Relaxed surfaces of NaLiBi2O6 (P-1)

Miller indices refer to the conventional cell with roughly a = 5.5 Å, b = 5.5 Å, c = 10.4 Å, alpha = 93.4°, beta = 95.9°, gamma = 120.0°. A slab's termination, or an adsorbate's site, needn't be the most stable one. Unless it was free, the lattice is the bulk crystal's, which may come from another functional.

A (001) slab (4 Bi, 2 Li, 2 Na and 12 O atoms), relaxed in r2SCAN:
20
Lattice="5.5539 0 0 2.7435 4.828 0 0 0 23.4205" pbc="T T F"
Li 1.584 0.155 7.607
O 5.198 0.123 7.922
O 2.503 1.864 7.922
O 5.343 3.318 7.921
Bi 4.345 1.765 8.933
Bi 7.117 3.38 9.124
O 3.689 0.211 10.223
O 6.02 1.967 10.226
O 3.335 3.127 10.222
Na 1.578 0.165 11.259
Na 4.355 1.777 12.162
O 2.244 1.731 13.198
O 5.341 3.643 13.198
O 8.21 4.803 13.195
Bi 7.113 3.39 14.297
Bi 1.588 0.176 14.487
O 3.43 0.077 15.498
O 6.289 1.819 15.498
O 3.334 3.452 15.5
Li 4.349 1.787 15.814

A (001) slab with OH added as an adsorbate (4 Bi, 1 H, 2 Li, 2 Na and 13 O atoms, net moment 1 μB), relaxed in r2SCAN with the first 11 atoms held:
22
Lattice="2.7435 4.828 0 -5.5539 0 0 0 0 23.4205" pbc="T T F"
Li -3.97 0.155 6.357
O -0.356 0.123 6.672
O -3.051 1.864 6.672
O -0.211 3.318 6.671
Bi -1.209 1.765 7.683
Bi 1.563 3.38 7.874
O -1.865 0.211 8.973
O 0.466 1.967 8.976
O -2.219 3.127 8.972
Na -3.976 0.165 10.009
Na -1.199 1.777 10.912
O -3.319 1.73 11.926
O -0.21 3.648 11.93
O 2.675 4.807 11.942
Bi 1.561 3.39 13.019
Bi -3.945 0.182 13.238
O -2.105 0.048 14.238
O -2.212 3.446 14.219
O 0.802 1.822 14.29
Li -1.179 1.743 14.817
H -3.207 2.272 16.074
O -2.27 2.43 16.292

A (001) slab with OH added as an adsorbate (4 Bi, 1 H, 2 Li, 2 Na and 13 O atoms, net moment 1 μB), relaxed in r2SCAN with the first 11 atoms held:
22
Lattice="2.7435 4.828 0 -5.5539 0 0 0 0 23.4205" pbc="T T F"
Li -3.97 0.155 6.357
O -0.356 0.123 6.672
O -3.051 1.864 6.672
O -0.211 3.318 6.671
Bi -1.209 1.765 7.683
Bi 1.563 3.38 7.874
O -1.865 0.211 8.973
O 0.466 1.967 8.976
O -2.219 3.127 8.972
Na -3.976 0.165 10.009
Na -1.199 1.777 10.912
O -3.31 1.745 11.904
O -0.269 3.673 11.897
O 2.727 4.818 11.929
Bi 1.522 3.437 12.842
Bi -3.89 0.27 13.348
O -1.853 0.074 14.197
O -2.181 3.1 14.241
O 0.81 2.053 14.344
Li -1.022 1.672 14.759
H -3.496 2.603 15.48
O -2.567 2.928 15.628

A (001) slab with OH added as an adsorbate (4 Bi, 1 H, 2 Li, 2 Na and 13 O atoms, net moment 1 μB), relaxed in r2SCAN with the first 11 atoms held:
22
Lattice="2.7435 4.828 0 -5.5539 0 0 0 0 23.4205" pbc="T T F"
Li -3.97 0.155 6.357
O -0.356 0.123 6.672
O -3.051 1.864 6.672
O -0.211 3.318 6.671
Bi -1.209 1.765 7.683
Bi 1.563 3.38 7.874
O -1.865 0.211 8.973
O 0.466 1.967 8.976
O -2.219 3.127 8.972
Na -3.976 0.165 10.009
Na -1.199 1.777 10.912
O 0.01 0.019 11.858
O -3.329 1.704 11.928
O -0.233 3.593 11.969
Bi 1.637 3.45 12.825
Bi -3.898 0.125 13.368
O -1.889 0.067 14.178
O -2.373 3.26 14.266
O 0.588 2.051 14.43
Li -1.3 1.762 14.653
H -3.669 2.865 15.528
O 1.106 2.297 15.743

A (001) slab (4 Bi, 2 Li, 2 Na and 12 O atoms), relaxed in HSE06+D4 with the first 11 atoms held:
20
Lattice="2.7435 4.828 0 -5.5539 0 0 0 0 23.4205" pbc="T T F"
Li -3.97 0.155 6.357
O -0.356 0.123 6.672
O -3.051 1.864 6.672
O -0.211 3.318 6.671
Bi -1.209 1.765 7.683
Bi 1.563 3.38 7.874
O -1.865 0.211 8.973
O 0.466 1.967 8.976
O -2.219 3.127 8.972
Na -3.976 0.165 10.009
Na -1.199 1.777 10.912
O -3.318 1.734 11.936
O -0.203 3.649 11.937
O 2.659 4.792 11.933
Bi 1.56 3.39 13.014
Bi -3.964 0.176 13.2
O -2.128 0.075 14.188
O 0.74 1.816 14.188
O -2.219 3.457 14.19
Li -1.204 1.786 14.49

A (001) slab with OH added as an adsorbate (4 Bi, 1 H, 2 Li, 2 Na and 13 O atoms, net moment 1 μB), relaxed in HSE06+D4 with the first 11 atoms held:
22
Lattice="2.7435 4.828 0 -5.5539 0 0 0 0 23.4205" pbc="T T F"
Li -3.97 0.155 6.357
O -0.356 0.123 6.672
O -3.051 1.864 6.672
O -0.211 3.318 6.671
Bi -1.209 1.765 7.683
Bi 1.563 3.38 7.874
O -1.865 0.211 8.973
O 0.466 1.967 8.976
O -2.219 3.127 8.972
Na -3.976 0.165 10.009
Na -1.199 1.777 10.912
O -3.327 1.731 11.915
O -0.201 3.646 11.918
O 2.674 4.799 11.925
Bi 1.564 3.39 12.983
Bi -3.948 0.177 13.193
O -2.113 0.045 14.171
O 0.812 1.816 14.234
O -2.218 3.463 14.163
Li -1.183 1.742 14.725
H -3.229 2.189 15.982
O -2.304 2.334 16.255
